Relaxed point defects in In2AlAs3 (I-4m2)

Each is one defect in a periodic cell, named by the atoms that it adds and removes. Nearby atoms may have rearranged, and its site needn't be the most stable one. Unless it was free, the lattice is the bulk crystal's, which may come from another functional.

One As vacancy (Al9As26In18, charge -3), loosely relaxed in r2SCAN+rVV10:
53
Lattice="12.587 0 0 0 12.587 0 6.2935 6.2935 8.9183" pbc="T T T"
Al 4.203 4.207 0.004
Al 8.452 8.397 0.001
Al 4.203 8.462 0.002
As 2.108 4.218 1.279
As 6.315 4.156 1.332
As 6.328 8.368 1.333
As 10.521 12.525 1.258
As 6.305 12.581 1.324
As 10.546 4.034 1.395
As 10.545 8.324 1.351
As 2.113 8.459 1.361
As 2.115 12.744 1.379
In 10.543 6.188 2.905
In 2.033 6.3 2.878
In 6.282 6.261 2.914
In 6.279 10.477 2.908
In 10.532 10.462 2.892
In 14.591 10.604 2.905
In 6.306 14.654 2.974
In 14.125 2.309 3.132
In 11.098 14.339 3.12
As 8.594 14.646 4.345
As 4.058 14.69 4.377
As 12.59 6.156 4.534
As 4.166 6.266 4.455
As 8.409 6.259 4.457
As 4.16 10.507 4.455
As 8.4 10.499 4.457
As 12.547 10.691 4.566
In 12.241 13.193 5.793
In 12.797 16.223 5.778
In 12.553 8.403 5.937
In 8.377 8.378 6.004
In 16.748 8.381 5.998
In 8.364 12.632 6.02
In 16.677 12.642 6.005
In 8.505 16.69 6.007
In 16.788 16.72 6.032
As 14.524 12.645 7.515
As 10.645 16.802 7.532
As 6.268 8.426 7.577
As 10.481 8.403 7.588
As 14.642 8.415 7.578
As 6.224 12.644 7.56
As 6.36 16.799 7.551
As 14.705 16.795 7.632
As 10.427 12.62 7.656
Al 6.361 6.302 8.909
Al 14.696 6.304 8.908
Al 14.706 10.512 8.914
Al 6.297 10.55 8.909
Al 6.333 14.725 8.914
Al 10.467 18.859 8.916

One As vacancy (Al9As26In18, charge +1), relaxed in r2SCAN+rVV10:
53
Lattice="12.587 0 0 0 12.587 0 6.2935 6.2935 8.9183" pbc="T T T"
Al 4.205 0.019 0.003
Al 8.398 0.046 0.021
Al 4.222 8.391 0.013
Al 8.43 8.394 0.018
As 2.095 4.205 1.306
As 6.304 4.177 1.329
As 10.524 4.166 1.344
As 2.117 8.371 1.314
As 6.327 8.365 1.315
As 10.527 8.374 1.326
As 2.083 12.547 1.309
As 6.301 12.551 1.318
As 10.528 12.593 1.348
In 2.068 2.072 2.854
In 6.29 2.062 2.881
In 2.114 6.287 2.897
In 6.297 6.277 2.901
In 10.456 6.276 2.891
In 2.077 10.454 2.903
In 6.295 10.452 2.902
In 10.483 10.47 2.894
In 10.71 14.661 3.013
As 12.583 6.267 4.429
As 4.191 10.483 4.441
As 8.461 14.675 4.427
As 4.202 6.303 4.455
As 8.386 6.288 4.469
As 8.391 10.489 4.456
As 12.578 10.537 4.468
As 4.148 14.679 4.466
In 12.565 12.749 5.912
In 8.352 8.392 6.009
In 12.547 8.389 6.032
In 16.766 8.396 6.012
In 8.372 12.588 6.007
In 16.769 12.559 6.013
In 8.354 16.755 5.999
In 16.78 16.793 6.002
In 12.562 16.845 6.103
As 6.268 8.425 7.596
As 10.45 8.401 7.594
As 14.663 8.401 7.58
As 6.278 12.626 7.58
As 10.489 12.625 7.565
As 14.661 12.622 7.569
As 6.274 16.801 7.592
As 10.436 16.777 7.611
As 14.707 16.787 7.609
Al 6.291 6.318 8.896
Al 6.294 10.531 8.893
Al 10.529 10.493 8.899
Al 14.67 10.471 8.915
Al 6.314 14.706 8.912

One As vacancy (Al9As26In18, charge -1), loosely relaxed in r2SCAN+rVV10:
53
Lattice="12.587 0 0 0 12.587 0 6.2935 6.2935 8.9183" pbc="T T T"
Al 4.214 4.212 0.003
Al 4.164 8.431 0.09
Al 8.488 8.432 0.092
As 2.088 4.179 1.273
As 6.313 4.175 1.333
As 10.558 4.216 1.273
As 6.327 8.371 1.344
As 2.106 12.552 1.253
As 6.321 12.569 1.327
As 10.551 12.556 1.259
As 2.067 8.377 1.411
As 10.588 8.392 1.417
In 14.117 2.039 2.816
In 11.048 2.073 2.804
In 6.275 2.072 2.928
In 10.535 6.244 2.946
In 14.608 6.219 2.927
In 6.281 6.273 2.921
In 6.289 10.47 2.915
In 10.56 10.537 2.948
In 14.596 10.526 2.934
As 3.948 14.676 4.328
As 8.659 14.683 4.291
As 4.171 10.497 4.448
As 4.167 6.265 4.455
As 8.399 6.27 4.462
As 8.41 10.509 4.457
As 12.576 6.044 4.585
As 12.584 10.758 4.621
In 8.37 8.387 5.996
In 12.559 8.373 5.98
In 16.76 8.38 5.99
In 16.732 12.633 5.964
In 8.438 12.66 5.964
In 8.429 16.696 5.976
In 16.708 16.707 5.985
In 12.56 13.144 6.11
In 12.526 16.216 6.095
As 6.293 12.689 7.493
As 6.28 16.75 7.499
As 6.271 8.427 7.567
As 10.47 8.42 7.582
As 14.662 8.413 7.577
As 14.705 12.654 7.639
As 14.665 16.777 7.639
As 10.455 12.646 7.655
As 10.454 16.796 7.659
Al 6.331 6.261 8.818
Al 6.332 10.59 8.817
Al 10.513 6.322 8.916
Al 14.703 6.316 8.911
Al 14.689 10.493 8.915
Al 6.324 14.716 8.916

One As vacancy (Al9As26In18, charge -2, atomic moments summing to 0.5 μB), relaxed in r2SCAN+rVV10:
53
Lattice="12.587 0 0 0 12.587 0 6.2935 6.2935 8.9183" pbc="T T T"
Al 4.206 4.202 0.012
Al 4.188 8.447 0.046
Al 8.47 8.413 0.046
As 10.529 12.539 1.246
As 10.545 4.128 1.331
As 2.092 4.196 1.28
As 6.313 4.157 1.34
As 6.33 8.364 1.341
As 6.312 12.575 1.329
As 2.112 12.663 1.322
As 2.093 8.422 1.384
As 10.566 8.363 1.382
In 10.535 6.223 2.923
In 6.278 6.261 2.92
In 14.61 6.261 2.901
In 6.282 10.47 2.911
In 10.541 10.508 2.916
In 14.596 10.57 2.913
In 11.06 14.526 2.933
In 14.113 2.176 2.993
In 6.302 14.65 2.963
As 8.638 14.662 4.328
As 4.009 14.68 4.355
As 4.162 6.262 4.456
As 8.401 6.262 4.46
As 4.163 10.501 4.452
As 8.403 10.501 4.456
As 12.578 6.109 4.555
As 12.564 10.734 4.582
In 12.549 8.4 5.949
In 12.665 16.213 5.918
In 8.371 8.38 6.002
In 16.748 8.378 5.994
In 8.41 12.639 5.995
In 16.71 12.635 5.988
In 12.427 13.16 5.976
In 8.472 16.695 5.997
In 16.749 16.71 6.01
As 6.264 12.666 7.528
As 6.324 16.779 7.527
As 6.265 8.428 7.571
As 10.474 8.41 7.585
As 14.644 8.414 7.572
As 14.615 12.643 7.58
As 10.564 16.797 7.589
As 14.685 16.781 7.632
As 10.441 12.628 7.666
Al 6.349 6.286 8.866
Al 10.491 6.296 8.916
Al 14.69 6.307 8.9
Al 14.692 10.498 8.916
Al 6.313 10.569 8.864
Al 6.331 14.723 8.914

One As vacancy (Al9As26In18, charge -4, atomic moments summing to 0.5 μB), relaxed in r2SCAN+rVV10:
53
Lattice="12.587 0 0 0 12.587 0 6.2935 6.2935 8.9183" pbc="T T T"
Al 0.053 0.017 0.023
Al 4.181 4.216 0
Al 8.45 8.416 0.001
As 2.102 4.142 1.31
As 6.301 4.135 1.33
As 10.532 4.078 1.332
As 6.324 8.37 1.337
As 10.547 8.376 1.343
As 6.297 12.581 1.323
As 10.511 12.607 1.302
As 2.133 8.441 1.351
As 2.119 12.737 1.388
In 6.27 6.246 2.905
In 10.546 6.215 2.868
In 2.024 6.267 2.859
In 6.269 10.483 2.914
In 10.544 10.515 2.892
In 14.594 10.591 2.902
In 6.288 14.645 3.004
In 11.083 14.512 3.164
In 14.086 14.799 3.236
As 8.572 14.657 4.345
As 8.41 6.255 4.435
As 4.061 14.677 4.4
As 12.578 6.161 4.511
As 4.155 6.254 4.456
As 4.154 10.509 4.476
As 8.403 10.499 4.455
As 12.558 10.67 4.567
In 12.412 13.181 5.747
In 12.698 16.185 5.674
In 12.545 8.387 5.907
In 8.384 8.367 6
In 16.734 8.37 6.008
In 8.416 12.641 6.017
In 16.701 12.645 6.043
In 8.492 16.694 6.009
In 16.756 16.71 6.052
As 10.637 16.802 7.523
As 6.271 8.422 7.576
As 10.482 8.398 7.589
As 14.622 8.4 7.583
As 6.276 12.648 7.567
As 10.507 12.61 7.609
As 14.565 12.631 7.579
As 6.343 16.819 7.56
As 14.63 16.789 7.6
Al 6.317 10.549 8.909
Al 14.707 10.513 8.915
Al 6.343 14.736 8.915
Al 10.506 14.738 8.891
Al 10.458 18.85 8.914
Al 14.703 18.867 8.912

One Al vacancy (Al8As27In18, charge -3), loosely relaxed in r2SCAN+rVV10:
53
Lattice="12.587 0 0 0 12.587 0 6.2935 6.2935 8.9183" pbc="T T T"
Al 8.413 8.414 -0.001
Al 8.504 12.593 0.037
Al 4.241 12.591 0.087
As 10.751 12.512 1.039
As 2.065 12.498 1.151
As 2.103 4.166 1.302
As 6.313 4.186 1.341
As 10.509 4.171 1.319
As 2.118 8.348 1.324
As 6.315 8.365 1.34
As 10.5 8.35 1.339
As 6.388 12.572 1.331
In 10.474 14.498 2.749
In 2.14 10.533 2.829
In 10.465 10.577 2.787
In 2.123 14.53 2.777
In 2.091 6.242 2.91
In 10.415 6.245 2.929
In 6.321 10.482 2.928
In 6.318 14.654 2.942
In 6.267 6.273 2.961
As 12.587 10.46 4.393
As 12.591 14.649 4.367
As 4.174 14.733 4.448
As 4.164 6.297 4.523
As 8.355 6.296 4.549
As 12.558 6.266 4.458
As 4.197 10.494 4.457
As 8.437 10.465 4.469
As 8.457 14.748 4.458
In 12.535 8.386 6.005
In 8.36 12.609 5.974
In 12.565 12.563 5.956
In 16.775 12.616 5.99
In 12.539 16.71 5.986
In 8.234 8.414 6.14
In 16.824 8.437 6.086
In 16.87 16.762 6.13
In 8.206 16.765 6.167
As 10.459 8.398 7.612
As 14.641 8.413 7.592
As 10.479 12.608 7.576
As 14.657 12.609 7.577
As 6.278 12.683 7.585
As 10.466 16.803 7.597
As 14.643 16.793 7.578
As 6.201 8.359 7.764
As 6.219 17.045 7.876
Al 6.295 10.535 8.827
Al 10.504 10.505 8.917
Al 14.706 10.507 8.917
Al 10.506 14.707 8.917
Al 6.299 14.799 8.88

One Al vacancy (Al8As27In18, charge -2, atomic moments summing to 0.5 μB), loosely relaxed in r2SCAN+rVV10:
53
Lattice="12.587 0 0 0 12.587 0 6.2935 6.2935 8.9183" pbc="T T T"
Al 8.411 4.219 0
Al 4.258 12.589 0.037
Al 8.497 12.587 0.043
As 10.759 12.532 1.04
As 2.113 12.515 1.21
As 2.112 4.174 1.314
As 6.314 4.181 1.339
As 10.501 4.179 1.33
As 2.116 8.34 1.313
As 6.316 8.36 1.335
As 10.5 8.358 1.336
As 6.376 12.571 1.339
In 10.462 10.577 2.78
In 10.464 14.507 2.755
In 2.109 14.573 2.819
In 2.083 6.247 2.918
In 6.277 6.271 2.947
In 10.42 6.257 2.93
In 2.091 10.475 2.853
In 6.315 10.47 2.915
In 6.318 14.656 2.941
As 12.566 10.47 4.41
As 12.574 14.653 4.379
As 4.175 6.274 4.507
As 8.358 6.281 4.537
As 12.559 6.267 4.458
As 4.198 10.493 4.458
As 8.429 10.48 4.457
As 4.186 14.723 4.458
As 8.451 14.745 4.457
In 12.54 8.378 5.999
In 8.362 12.612 5.975
In 12.563 12.572 5.969
In 16.762 12.611 6.002
In 12.55 16.715 5.986
In 8.279 8.403 6.097
In 16.769 8.387 6.064
In 16.87 16.757 6.136
In 8.212 16.757 6.16
As 10.466 8.407 7.602
As 14.633 8.411 7.602
As 10.473 12.608 7.577
As 14.652 12.611 7.581
As 6.277 12.67 7.577
As 10.472 16.795 7.586
As 14.65 16.795 7.58
As 6.221 8.408 7.707
As 6.238 17.053 7.876
Al 10.508 10.508 8.917
Al 6.295 10.552 8.879
Al 10.512 14.706 8.916
Al 14.707 14.708 8.917
Al 6.292 14.792 8.872

One In vacancy (Al9As27In17, charge -3), relaxed in r2SCAN+rVV10:
53
Lattice="12.587 0 0 0 12.587 0 6.2935 6.2935 8.9183" pbc="T T T"
Al 0.025 0.026 0.009
Al 0.042 8.402 0.011
As 6.32 4.147 1.307
As 2.16 4.183 1.288
As 10.539 4.179 1.318
As 2.154 8.417 1.314
As 6.321 8.363 1.295
As 10.538 8.431 1.348
As 6.302 12.544 1.306
As 2.12 12.56 1.333
As 10.501 12.564 1.318
In 6.254 2.057 2.916
In 10.601 2.09 2.94
In 14.53 2.107 2.928
In 2.059 6.29 2.866
In 6.283 6.259 2.875
In 10.533 6.295 2.889
In 6.242 10.437 2.913
In 10.631 10.5 3.011
In 14.473 10.468 3.004
As 8.402 6.288 4.445
As 8.389 10.514 4.431
As 4.13 14.638 4.448
As 8.406 14.638 4.427
As 4.18 6.287 4.454
As 12.599 6.327 4.507
As 4.126 10.514 4.458
As 12.569 14.371 4.596
As 12.551 10.915 4.749
In 12.566 8.571 5.927
In 12.569 16.635 5.885
In 8.396 8.412 6.002
In 16.733 8.406 6.018
In 8.391 16.738 5.995
In 16.736 16.743 6.009
In 8.508 12.572 6.097
In 16.626 12.573 6.124
As 10.781 12.582 7.367
As 14.433 12.596 7.522
As 6.281 8.427 7.588
As 10.496 8.418 7.596
As 14.636 8.436 7.611
As 6.29 12.627 7.557
As 6.277 16.807 7.583
As 10.504 16.762 7.568
As 14.631 16.76 7.589
Al 10.535 10.609 8.825
Al 10.523 14.574 8.821
Al 10.489 6.286 8.887
Al 14.703 6.295 8.889
Al 6.341 10.549 8.909
Al 14.734 10.601 8.892
Al 14.744 14.602 8.888

One In vacancy (Al9As27In17, charge -2, atomic moments summing to 0.5 μB), relaxed in r2SCAN+rVV10:
53
Lattice="12.587 0 0 0 12.587 0 6.2935 6.2935 8.9183" pbc="T T T"
Al 0.028 0.024 0.007
Al 0.035 8.402 0.012
Al 8.421 8.381 0.007
As 6.285 4.144 1.325
As 2.14 4.193 1.283
As 10.509 4.192 1.313
As 2.145 8.414 1.316
As 6.305 8.367 1.317
As 6.303 12.542 1.306
As 2.128 12.551 1.32
As 10.505 12.551 1.318
As 10.532 8.421 1.354
In 10.551 2.064 2.924
In 14.571 2.096 2.892
In 2.056 6.293 2.867
In 6.282 6.258 2.89
In 10.512 6.294 2.904
In 6.255 10.448 2.918
In 6.268 14.629 2.915
In 10.635 10.493 3.021
In 14.467 10.469 2.991
As 4.126 10.49 4.438
As 8.4 10.511 4.437
As 8.405 14.639 4.448
As 4.143 14.653 4.437
As 4.173 6.282 4.451
As 8.393 6.289 4.458
As 12.592 6.332 4.495
As 12.587 14.445 4.547
As 12.568 10.938 4.748
In 12.55 8.574 5.915
In 12.56 16.669 5.915
In 8.396 8.412 6.008
In 16.742 8.395 6.012
In 8.389 16.744 6.005
In 16.747 16.748 6.007
In 8.524 12.562 6.096
In 16.683 12.563 6.053
As 10.811 12.587 7.38
As 6.279 8.418 7.585
As 10.498 8.421 7.592
As 14.629 8.406 7.581
As 6.298 12.622 7.562
As 14.557 12.604 7.584
As 6.276 16.803 7.587
As 10.498 16.76 7.577
As 14.636 16.781 7.58
Al 10.516 10.605 8.823
Al 10.516 14.576 8.832
Al 10.495 6.288 8.882
Al 14.697 6.292 8.899
Al 6.321 10.531 8.902
Al 14.669 10.512 8.904

One interstitial As atom (Al9As28In18, charge +1), relaxed in r2SCAN+rVV10:
55
Lattice="12.587 0 0 0 12.587 0 6.2935 6.2935 8.9183" pbc="T T T"
Al 0.051 0.024 0.007
Al 0.045 4.224 0.013
Al 8.418 8.42 0.014
Al 12.574 8.423 0.03
As 6.385 4.056 1.193
As 6.381 12.668 1.185
As 2.159 4.164 1.296
As 10.54 4.161 1.313
As 2.075 8.376 1.342
As 6.293 8.392 1.283
As 10.501 8.372 1.342
As 2.16 12.575 1.29
As 10.548 12.582 1.302
In 6.18 6.019 2.83
In 6.15 10.704 2.813
In 2.112 2.072 2.881
In 6.307 2.059 2.904
In 10.506 2.071 2.897
In 2.078 6.248 2.878
In 10.533 6.253 2.877
In 2.066 10.494 2.882
In 10.535 10.489 2.866
As 7.436 8.378 3.639
As 4.168 6.229 4.44
As 4.157 10.561 4.443
As 8.446 10.562 4.419
As 4.211 14.686 4.439
As 12.61 14.676 4.443
As 8.463 6.198 4.46
As 12.603 6.268 4.455
As 12.593 10.506 4.461
As 8.408 14.667 4.458
In 4.378 8.391 5.863
In 12.701 8.381 5.961
In 12.581 12.595 6.017
In 16.745 12.622 6.034
In 16.742 16.747 6.03
In 12.579 16.756 6.006
In 8.335 12.625 6.1
In 8.348 16.692 6.114
In 8.464 8.36 6.217
As 14.834 8.413 7.475
As 6.304 8.419 7.636
As 10.629 8.409 7.586
As 6.236 12.619 7.633
As 10.487 12.615 7.603
As 14.663 12.623 7.612
As 6.238 16.803 7.629
As 10.492 16.788 7.596
As 14.661 16.799 7.601
Al 14.808 6.342 8.83
Al 14.802 10.483 8.836
Al 10.532 6.314 8.883
Al 10.529 10.505 8.891
Al 10.418 14.711 8.917

One interstitial As atom (Al9As28In18, charge +3), relaxed in r2SCAN+rVV10:
55
Lattice="12.587 0 0 0 12.587 0 6.2935 6.2935 8.9183" pbc="T T T"
Al 0.061 4.215 0.009
Al 8.401 4.221 0.01
Al 0.127 8.325 0.006
As 10.466 10.483 0.005
As 2.145 4.171 1.305
As 6.321 4.177 1.311
As 10.529 4.159 1.293
As 2.167 8.365 1.333
As 6.288 8.376 1.331
As 6.293 12.55 1.322
As 2.157 12.55 1.325
As 10.523 12.628 1.323
As 10.536 8.33 1.356
In 2.104 2.079 2.853
In 6.267 2.081 2.851
In 2.119 6.25 2.864
In 6.274 6.259 2.868
In 2.114 10.456 2.891
In 6.259 10.461 2.897
In 10.49 2.219 3.042
In 10.506 6.123 3.016
In 10.47 10.445 3.117
As 4.2 6.345 4.433
As 8.359 6.346 4.449
As 4.191 14.601 4.417
As 12.638 6.343 4.456
As 4.189 10.474 4.457
As 8.312 10.485 4.5
As 12.646 10.491 4.481
As 8.329 14.627 4.462
As 12.641 14.648 4.466
In 4.158 4.172 5.801
In 8.507 4.203 5.884
In 12.413 4.21 5.895
In 12.546 8.411 6.049
In 16.756 8.398 6.024
In 16.759 12.545 6.016
In 12.553 12.564 6.05
In 8.378 8.396 6.062
In 8.375 12.561 6.068
As 6.262 8.441 7.59
As 10.469 8.435 7.61
As 14.663 8.461 7.578
As 6.257 12.579 7.597
As 10.472 12.612 7.606
As 14.672 12.575 7.582
As 6.33 16.807 7.589
As 10.456 16.82 7.623
As 14.625 16.828 7.557
Al 6.412 6.4 8.915
Al 10.517 6.352 8.908
Al 14.618 6.423 8.904
Al 10.526 10.523 8.917
Al 14.616 14.61 8.916
Al 10.518 14.692 8.906

One interstitial As atom (Al9As28In18, charge -1), loosely relaxed in r2SCAN+rVV10:
55
Lattice="12.587 0 0 0 12.587 0 6.2935 6.2935 8.9183" pbc="T T T"
Al 12.538 8.451 0.051
As 10.163 9.322 0.45
As 10.472 4.117 1.211
As 2.2 8.424 1.207
As 2.11 4.205 1.293
As 6.279 4.158 1.297
As 2.154 12.608 1.289
As 6.341 12.579 1.285
As 10.547 12.657 1.334
As 6.225 8.369 1.352
As 11.578 8.133 2.315
In 2.083 6.353 2.817
In 2.076 10.473 2.846
In 2.07 2.101 2.889
In 6.266 2.063 2.9
In 10.496 2.119 2.896
In 10.307 6.067 2.87
In 6.197 6.242 2.886
In 6.27 10.497 2.883
In 10.433 10.522 2.907
As 4.135 6.312 4.45
As 8.296 6.321 4.442
As 12.573 6.321 4.375
As 4.168 10.538 4.439
As 12.593 10.615 4.45
As 8.387 14.736 4.44
As 8.355 10.539 4.463
As 4.174 14.724 4.462
As 12.579 14.758 4.466
In 12.571 8.435 5.911
In 8.415 4.247 6.008
In 12.655 4.315 5.966
In 8.375 8.421 5.994
In 16.765 8.428 5.98
In 12.571 12.643 5.999
In 16.745 12.625 6.026
In 8.351 12.653 6.025
In 16.821 16.816 6.037
As 10.493 8.436 7.539
As 14.645 8.389 7.53
As 10.542 16.841 7.534
As 6.273 8.447 7.568
As 14.63 12.543 7.579
As 10.472 12.643 7.571
As 6.248 12.667 7.61
As 14.683 16.839 7.554
As 6.368 16.853 7.578
Al 14.447 14.615 8.827
Al 10.533 6.334 8.871
Al 14.751 6.324 8.894
Al 6.336 6.354 8.899
Al 14.643 10.447 8.861
Al 10.486 10.526 8.872
Al 6.316 10.552 8.878
Al 10.538 14.76 8.863

One interstitial As atom (Al9As28In18, charge -3), loosely relaxed in r2SCAN+rVV10:
55
Lattice="12.587 0 0 0 12.587 0 6.2935 6.2935 8.9183" pbc="T T T"
Al 0.111 0.031 0.013
Al 8.493 0.057 0.047
Al 0.063 4.213 0.02
Al 8.452 4.244 0.062
Al 8.291 8.427 0.193
As 5.856 9.273 0.357
Al 4.144 7.645 0.494
As 6.348 4.062 1.323
As 10.589 8.392 1.281
As 2.228 12.574 1.331
As 2.157 4.163 1.351
As 10.568 4.224 1.377
As 1.997 8.342 1.378
As 6.416 12.602 1.403
As 10.611 12.601 1.368
In 5.446 6.298 2.298
As 7.413 7.91 2.44
In 6.298 10.323 2.817
In 2.147 10.458 2.907
In 10.524 10.45 2.92
In 2.103 14.655 2.949
In 10.514 2.109 2.962
In 2.128 6.26 2.978
In 10.502 6.359 2.968
In 6.348 14.658 2.978
As 8.293 6.316 4.324
As 12.621 6.307 4.49
As 4.251 10.449 4.471
As 8.407 10.541 4.458
As 12.644 10.516 4.49
As 4.223 14.676 4.516
As 12.619 14.747 4.549
As 8.429 14.787 4.542
As 4.221 6.2 4.578
In 8.485 8.341 5.928
In 8.57 4.391 6.027
In 16.842 8.343 6.04
In 12.639 8.396 6.048
In 8.376 12.607 5.971
In 16.764 12.549 6.058
In 12.6 12.608 6.08
In 16.856 16.746 6.139
In 12.65 16.872 6.13
As 10.431 12.422 7.521
As 6.389 8.424 7.582
As 10.51 8.379 7.585
As 14.747 8.451 7.631
As 6.306 12.616 7.609
As 6.423 16.822 7.599
As 14.681 12.643 7.682
As 10.561 16.81 7.661
As 14.787 16.823 7.687
Al 10.652 6.316 8.899
Al 10.559 10.412 8.905
Al 6.327 14.746 8.912

One interstitial As atom (Al9As28In18, charge +2, atomic moments summing to 0.5 μB), loosely relaxed in r2SCAN+rVV10:
55
Lattice="12.587 0 0 0 12.587 0 6.2935 6.2935 8.9183" pbc="T T T"
Al 0.044 4.226 0.007
Al 0.029 8.426 0.008
As 6.351 4.101 1.243
As 6.353 12.63 1.236
As 10.531 4.145 1.3
As 2.143 4.174 1.303
As 2.095 8.377 1.343
As 6.299 8.393 1.259
As 10.539 8.368 1.322
As 2.149 12.574 1.299
As 10.541 12.584 1.287
In 2.113 2.077 2.876
In 6.283 2.064 2.9
In 10.528 2.062 2.891
In 6.152 6.082 2.88
In 10.561 6.221 2.868
In 2.078 6.255 2.882
In 2.077 10.492 2.884
In 10.564 10.508 2.856
In 6.141 10.642 2.858
As 7.902 8.35 3.283
As 8.423 10.563 4.444
As 4.202 14.686 4.443
As 8.413 14.665 4.423
As 12.617 14.674 4.439
As 8.44 6.191 4.493
As 4.15 6.285 4.477
As 12.604 6.271 4.467
As 4.15 10.506 4.476
As 12.6 10.498 4.466
In 12.623 8.381 5.977
In 16.797 8.391 5.994
In 12.597 12.595 6.002
In 16.753 12.611 6.016
In 12.601 16.747 5.998
In 16.76 16.758 6.011
In 8.353 12.685 6.125
In 8.373 16.617 6.147
In 8.411 8.371 6.184
As 6.262 8.423 7.614
As 10.564 8.419 7.597
As 14.703 8.417 7.563
As 6.239 12.617 7.623
As 10.51 12.61 7.593
As 14.671 12.613 7.601
As 6.248 16.811 7.617
As 10.522 16.804 7.597
As 14.678 16.807 7.591
Al 6.349 6.322 8.916
Al 10.519 6.326 8.903
Al 14.763 6.323 8.87
Al 10.513 10.511 8.908
Al 14.757 10.505 8.878
Al 10.392 14.71 8.877
Al 14.753 14.714 8.883

One interstitial As atom (Al9As28In18, charge -2, atomic moments summing to 0.5 μB), loosely relaxed in r2SCAN+rVV10:
55
Lattice="12.587 0 0 0 12.587 0 6.2935 6.2935 8.9183" pbc="T T T"
Al 0.054 4.185 0.023
Al 8.448 4.232 0.043
Al 0.074 8.426 0.006
Al 0.087 12.588 0.014
Al 4.326 12.557 0.04
Al 4.031 8.095 0.122
Al 8.473 12.621 0.051
Al 8.405 8.401 0.188
As 6.002 9.313 0.468
As 6.308 4.115 1.279
As 10.647 8.372 1.31
As 2.196 12.54 1.348
As 2.148 4.132 1.361
As 10.556 4.189 1.363
As 2.025 8.301 1.436
As 6.402 12.642 1.425
As 10.588 12.582 1.36
In 5.477 6.464 2.116
As 7.454 7.967 2.453
In 2.135 10.447 2.935
In 6.326 10.426 2.936
In 10.527 10.447 2.917
In 6.328 2.139 2.981
In 14.69 6.19 3.023
In 10.534 6.307 2.966
In 2.109 14.621 2.953
In 10.485 14.668 2.953
As 8.308 6.318 4.305
As 4.283 6.241 4.468
As 12.605 6.274 4.549
As 4.232 10.469 4.501
As 8.452 10.541 4.51
As 12.627 10.502 4.509
As 4.214 14.677 4.519
As 12.603 14.698 4.526
As 8.414 14.764 4.545
In 8.537 4.385 6.019
In 8.455 8.322 5.953
In 16.826 8.333 6.024
In 8.384 12.609 6.006
In 12.642 8.396 6.068
In 12.593 12.599 6.089
In 16.778 12.574 6.08
In 12.655 16.782 6.127
In 16.863 16.786 6.082
As 10.503 8.308 7.583
As 6.36 8.394 7.596
As 14.749 8.424 7.636
As 10.442 12.454 7.577
As 6.314 12.596 7.627
As 6.402 16.795 7.603
As 14.681 12.642 7.682
As 10.537 16.742 7.672
As 14.804 16.807 7.668
Al 10.512 10.363 8.893

One interstitial Al atom (Al10As27In18, charge +3), relaxed in r2SCAN+rVV10:
55
Lattice="12.587 0 0 0 12.587 0 6.2935 6.2935 8.9183" pbc="T T T"
Al 8.349 0.109 0.009
Al 0.057 4.226 0.014
Al 8.406 4.223 0.011
Al 10.474 10.476 0.002
As 2.145 4.181 1.307
As 6.323 4.18 1.309
As 10.526 4.175 1.302
As 2.153 8.378 1.319
As 6.294 8.383 1.33
As 10.527 8.391 1.32
As 6.3 12.548 1.324
As 2.154 12.552 1.313
As 10.528 12.566 1.333
In 2.111 2.082 2.845
In 6.268 2.083 2.847
In 2.105 6.265 2.863
In 6.264 6.263 2.864
In 2.105 10.464 2.887
In 6.252 10.464 2.903
In 10.482 2.192 3.016
In 10.478 6.158 3.005
In 10.469 10.456 3.115
As 4.19 6.345 4.431
As 4.194 14.602 4.416
As 8.34 6.347 4.461
As 12.625 6.328 4.457
As 4.179 10.468 4.458
As 8.312 10.486 4.499
As 12.641 10.48 4.485
As 8.332 14.625 4.458
As 12.643 14.63 4.455
In 4.165 4.173 5.8
In 8.487 4.188 5.902
In 12.452 4.181 5.91
In 16.761 8.395 6.03
In 16.759 12.542 6.012
In 8.378 8.403 6.07
In 12.562 8.394 6.052
In 8.378 12.56 6.068
In 12.558 12.555 6.052
As 6.263 8.443 7.602
As 10.478 8.436 7.608
As 14.675 8.444 7.597
As 6.256 12.591 7.591
As 10.475 12.614 7.606
As 14.679 12.585 7.585
As 6.273 16.817 7.582
As 10.471 16.817 7.614
As 14.688 16.817 7.595
Al 10.523 6.349 8.902
Al 6.396 6.39 8.916
Al 10.526 10.524 8.917
Al 6.406 14.64 8.905
Al 14.626 14.623 8.917
Al 10.519 14.697 8.905

One interstitial Al atom (Al10As27In18, charge +2, atomic moments summing to 0.5 μB), relaxed in r2SCAN+rVV10:
55
Lattice="12.587 0 0 0 12.587 0 6.2935 6.2935 8.9183" pbc="T T T"
Al 8.362 0.085 0.007
Al 0.037 4.218 0.018
Al 8.413 4.222 0.014
Al 10.492 10.491 -0.001
As 2.134 4.174 1.31
As 6.32 4.178 1.31
As 10.519 4.179 1.32
As 2.146 8.375 1.313
As 6.304 8.381 1.318
As 10.524 8.391 1.34
As 2.145 12.547 1.313
As 6.299 12.545 1.316
As 10.521 12.583 1.356
In 2.086 2.071 2.858
In 6.275 2.075 2.853
In 2.09 6.268 2.866
In 6.28 6.269 2.867
In 2.1 10.457 2.892
In 6.263 10.46 2.901
In 10.49 2.182 2.999
In 10.502 6.202 2.979
In 10.474 10.463 3.103
As 4.189 6.341 4.417
As 8.362 6.326 4.449
As 4.187 14.61 4.409
As 12.613 6.316 4.457
As 4.184 10.474 4.458
As 8.32 10.479 4.507
As 12.638 10.479 4.499
As 8.341 14.634 4.458
As 12.621 14.652 4.465
In 4.172 4.176 5.813
In 8.477 4.196 5.918
In 12.498 4.205 5.935
In 12.564 8.38 6.05
In 16.754 8.389 6.025
In 12.565 12.57 6.049
In 16.755 12.553 6.015
In 8.369 8.377 6.057
In 8.37 12.567 6.062
As 6.258 8.435 7.602
As 10.471 8.424 7.606
As 14.671 8.437 7.603
As 6.254 12.589 7.6
As 10.473 12.611 7.607
As 14.677 12.595 7.599
As 6.292 16.811 7.559
As 10.475 16.81 7.595
As 14.687 16.814 7.575
Al 10.515 6.327 8.897
Al 6.379 6.375 8.916
Al 10.518 10.516 8.917
Al 6.381 14.652 8.908
Al 10.518 14.704 8.902
Al 14.66 14.658 8.917
